Relaxed surfaces of TiO2 (P42/mnm)

Miller indices refer to the conventional cell with roughly a = 4.6 Å, c = 3.0 Å. A slab's termination, or an adsorbate's site, needn't be the most stable one. Unless it was free, the lattice is the bulk crystal's, which may come from another functional.

A (110) slab with H2O added as an adsorbate (2 H, 25 O and 12 Ti atoms), relaxed in r2SCAN with the first 12 atoms held:
39
Lattice="5.9073 0 0 0 6.5009 0 0 0 23.7414" pbc="T T F"
O 2.935 6.484 6.16
O 5.888 6.484 6.161
O 1.467 2.021 7.216
O 4.42 2.021 7.218
O 1.467 4.435 7.195
O 4.42 4.435 7.195
Ti 1.423 6.479 7.236
Ti 4.376 6.476 7.237
Ti 2.946 3.227 7.498
Ti 5.9 3.234 7.497
O 0.022 6.475 8.695
O 2.976 6.478 8.693
O 2.957 3.243 9.315
O 5.906 3.246 9.328
Ti 2.948 0.012 10.526
Ti 5.898 0.017 10.591
O 1.495 1.291 10.633
O 4.437 1.283 10.636
O 1.497 5.188 10.647
Ti 1.425 3.268 10.684
Ti 4.474 3.273 10.682
O 4.436 5.189 10.661
O 2.956 3.222 11.894
O 5.905 3.232 11.868
O 0.036 0.013 12.639
O 2.952 6.5 12.63
Ti 2.946 3.25 13.715
Ti 1.479 0.016 13.829
O 1.488 1.999 13.995
O 1.5 4.471 14.032
O 4.393 4.481 13.984
Ti 4.292 6.492 14.031
O 4.405 2.017 14.094
Ti 5.901 3.249 14.278
O 2.931 6.477 15.132
O 5.904 6.468 15.247
H 0.082 5.822 15.958
O 0.032 3.322 16.088
H 5.541 2.606 16.595

A (110) slab with H2O added as an adsorbate (2 H, 25 O and 12 Ti atoms), relaxed in r2SCAN with the first 12 atoms held:
39
Lattice="5.9073 0 0 0 6.5009 0 0 0 23.7414" pbc="T T F"
O 2.935 6.484 6.16
O 5.888 6.484 6.161
O 1.467 2.021 7.216
O 4.42 2.021 7.218
O 1.467 4.435 7.195
O 4.42 4.435 7.195
Ti 1.423 6.479 7.236
Ti 4.376 6.476 7.237
Ti 2.946 3.227 7.498
Ti 5.9 3.234 7.497
O 0.022 6.475 8.695
O 2.976 6.478 8.693
O 2.944 3.273 9.335
O 5.902 3.273 9.327
Ti 2.921 0.101 10.607
Ti 5.871 0.112 10.584
O 1.489 1.325 10.589
O 4.433 1.328 10.583
Ti 1.47 3.364 10.637
Ti 4.381 3.364 10.646
O 1.488 5.19 10.658
O 4.459 5.191 10.65
O 2.945 3.245 11.916
O 5.893 3.184 11.87
O 0.022 0.09 12.561
O 2.995 0.072 12.559
Ti 5.885 3.262 13.688
Ti 2.922 3.302 13.875
O 1.403 4.499 13.876
O 4.475 4.5 13.877
Ti 1.365 0.045 13.967
Ti 4.35 0.042 13.972
O 1.479 2.055 14.065
O 4.402 2.068 14.113
O 2.929 6.361 15.105
O 5.878 6.481 15.085
H 2.883 4.875 15.846
O 2.852 3.871 15.952
H 3.608 3.616 16.492

A (110) slab with H2O added as an adsorbate (2 H, 25 O and 12 Ti atoms), relaxed in r2SCAN with the first 12 atoms held:
39
Lattice="5.9073 0 0 0 6.5009 0 0 0 23.7414" pbc="T T F"
O 2.935 6.484 6.16
O 5.888 6.484 6.161
O 1.467 2.021 7.216
O 4.42 2.021 7.218
O 1.467 4.435 7.195
O 4.42 4.435 7.195
Ti 1.423 6.479 7.236
Ti 4.376 6.476 7.237
Ti 2.946 3.227 7.498
Ti 5.9 3.234 7.497
O 0.022 6.475 8.695
O 2.976 6.478 8.693
O 0 3.245 9.326
O 2.957 3.242 9.313
Ti 2.962 0.026 10.526
Ti 0.004 0.034 10.587
O 1.495 1.286 10.631
O 4.436 1.283 10.64
O 1.494 5.187 10.645
Ti 1.436 3.292 10.677
Ti 4.486 3.292 10.69
O 4.436 5.191 10.654
O 0.006 3.237 11.866
O 2.958 3.228 11.892
O 0.037 0.003 12.637
O 2.951 6.481 12.626
Ti 2.95 3.237 13.713
Ti 1.478 6.486 13.819
O 1.488 1.998 14.022
O 4.401 1.997 14.027
O 1.499 4.471 14.004
O 4.397 4.464 14.03
Ti 4.291 6.489 14.033
Ti 5.904 3.232 14.28
O 2.934 6.479 15.131
O 0.003 6.477 15.249
H 0.064 5.849 15.977
O 0.003 3.261 16.087
H 0.144 2.439 16.57

A (110) slab with NH3 added as an adsorbate (3 H, 1 N, 24 O and 12 Ti atoms), relaxed in r2SCAN with the first 12 atoms held:
40
Lattice="5.9073 0 0 0 6.5009 0 0 0 23.7414" pbc="T T F"
O 2.935 6.484 6.16
O 5.888 6.484 6.161
O 1.467 2.021 7.216
O 4.42 2.021 7.218
O 1.467 4.435 7.195
O 4.42 4.435 7.195
Ti 1.423 6.479 7.236
Ti 4.376 6.476 7.237
Ti 2.946 3.227 7.498
Ti 5.9 3.234 7.497
O 0.022 6.475 8.695
O 2.976 6.478 8.693
O 2.945 3.262 9.334
O 5.902 3.261 9.327
Ti 2.939 0.098 10.607
Ti 5.892 0.099 10.592
O 1.497 1.318 10.604
O 4.444 1.321 10.604
Ti 1.477 3.362 10.635
Ti 4.385 3.359 10.638
O 1.493 5.186 10.642
O 4.461 5.186 10.639
O 5.896 3.208 11.873
O 2.945 3.256 11.911
O 0.032 0.043 12.566
O 2.993 0.014 12.563
Ti 5.884 3.203 13.684
Ti 2.928 3.32 13.878
Ti 1.362 0.019 13.991
Ti 4.331 0.018 13.984
O 1.405 4.467 13.958
O 4.456 4.469 13.963
O 1.457 2.036 14.062
O 4.414 2.036 14.06
O 2.921 6.428 15.113
O 5.874 6.481 15.108
N 2.928 3.582 16.085
H 2.92 4.597 16.207
H 2.113 3.178 16.528
H 3.75 3.191 16.529

A (110) slab with NH3 added as an adsorbate (3 H, 1 N, 24 O and 12 Ti atoms), relaxed in r2SCAN with the first 12 atoms held:
40
Lattice="5.9073 0 0 0 6.5009 0 0 0 23.7414" pbc="T T F"
O 2.935 6.484 6.16
O 5.888 6.484 6.161
O 1.467 2.021 7.216
O 4.42 2.021 7.218
O 1.467 4.435 7.195
O 4.42 4.435 7.195
Ti 1.423 6.479 7.236
Ti 4.376 6.476 7.237
Ti 2.946 3.227 7.498
Ti 5.9 3.234 7.497
O 0.022 6.475 8.695
O 2.976 6.478 8.693
O 0.005 3.247 9.314
O 2.948 3.249 9.328
Ti 5.888 0.043 10.528
Ti 2.933 0.049 10.592
O 1.483 1.283 10.634
O 4.445 1.292 10.627
O 4.456 5.19 10.648
Ti 1.51 3.314 10.679
Ti 4.367 3.307 10.681
O 1.484 5.191 10.663
O 2.95 3.239 11.867
O 5.904 3.212 11.889
O 2.99 0.015 12.633
O 5.899 0.011 12.632
Ti 5.904 3.237 13.705
Ti 4.422 0.037 13.841
Ti 1.335 0.004 14.033
O 4.437 2 14.02
O 1.424 4.481 13.975
O 4.472 4.463 14.041
O 1.455 2.023 14.123
Ti 2.949 3.284 14.273
O 5.884 6.476 15.139
O 2.943 6.426 15.239
H 2.97 5.677 15.854
N 2.987 3.447 16.172
H 2.284 2.984 16.735
H 3.861 3.476 16.683

A (110) slab with NH3 added as an adsorbate (3 H, 1 N, 24 O and 12 Ti atoms), relaxed in r2SCAN with the first 12 atoms held:
40
Lattice="5.9073 0 0 0 6.5009 0 0 0 23.7414" pbc="T T F"
O 2.935 6.484 6.16
O 5.888 6.484 6.161
O 1.467 2.021 7.216
O 4.42 2.021 7.218
O 1.467 4.435 7.195
O 4.42 4.435 7.195
Ti 1.423 6.479 7.236
Ti 4.376 6.476 7.237
Ti 2.946 3.227 7.498
Ti 5.9 3.234 7.497
O 0.022 6.475 8.695
O 2.976 6.478 8.693
O 2.952 3.262 9.333
O 5.906 3.262 9.326
Ti 2.952 0.098 10.608
Ti 5.906 0.098 10.592
O 1.486 1.32 10.606
O 4.437 1.32 10.604
Ti 1.498 3.361 10.635
Ti 4.405 3.361 10.633
O 1.483 5.187 10.638
O 4.444 5.186 10.638
O 2.951 3.248 11.908
O 5.904 3.218 11.87
O 0.024 0.028 12.564
O 2.982 0.022 12.564
Ti 5.893 3.253 13.68
Ti 2.94 3.228 13.871
O 1.415 4.467 13.96
O 4.453 4.47 13.959
Ti 1.371 6.499 13.985
Ti 4.343 6.493 13.981
O 1.45 2.033 14.052
O 4.418 2.034 14.052
O 2.924 6.428 15.109
O 5.875 6.485 15.105
N 2.937 3.575 16.062
H 2.936 4.597 16.132
H 2.116 3.203 16.524
H 3.754 3.202 16.528

A (110) slab (24 O and 12 Ti atoms), relaxed in r2SCAN with the first 12 atoms held:
36
Lattice="5.9073 0 0 0 6.5009 0 0 0 23.7414" pbc="T T F"
O 2.935 6.484 6.16
O 5.888 6.484 6.161
O 1.467 2.021 7.216
O 4.42 2.021 7.218
O 1.467 4.435 7.195
O 4.42 4.435 7.195
Ti 1.423 6.479 7.236
Ti 4.376 6.476 7.237
Ti 2.946 3.227 7.498
Ti 5.9 3.234 7.497
O 0.022 6.475 8.695
O 2.976 6.478 8.693
O 2.952 3.253 9.333
O 5.906 3.254 9.333
Ti 0.001 0.107 10.617
Ti 2.954 0.105 10.62
O 1.482 1.327 10.617
O 4.436 1.327 10.617
Ti 1.475 3.369 10.616
Ti 4.429 3.369 10.615
O 1.486 5.178 10.616
O 4.437 5.178 10.616
O 2.952 3.253 11.899
O 5.905 3.256 11.899
O 0.022 6.475 12.542
O 2.977 6.477 12.541
Ti 2.943 3.224 13.736
Ti 5.897 3.236 13.736
O 1.461 2.021 14.018
O 4.416 2.021 14.018
O 1.462 4.435 14.04
O 4.415 4.435 14.039
Ti 1.409 6.479 14.003
Ti 4.364 6.478 14.002
O 2.928 6.488 15.079
O 5.881 6.484 15.08
